Relaxed surfaces of Ta3NbS8 (Imm2)

Miller indices refer to the conventional cell with roughly a = 3.3 Å, b = 23.8 Å, c = 5.7 Å. A slab's termination, or an adsorbate's site, needn't be the most stable one. Unless it was free, the lattice is the bulk crystal's, which may come from another functional.

A (010) slab (1 Nb, 8 S and 3 Ta atoms), relaxed in r2SCAN+rVV10 with the first 4 atoms held:
12
Lattice="3.325 0 0 0 5.7687 0 0 0 24.0933" pbc="T T F"
S 0 1.932 10.603
S 1.662 4.816 10.557
S 1.662 0.959 13.54
S 0 3.844 13.539
S 0 1.931 7.45
S 1.662 4.817 7.494
Ta 0 0.059 9.029
Nb 1.662 2.853 9.031
Ta 1.662 2.88 15.087
Ta 0 5.766 15.087
S 1.662 0.959 16.644
S 0 3.844 16.642
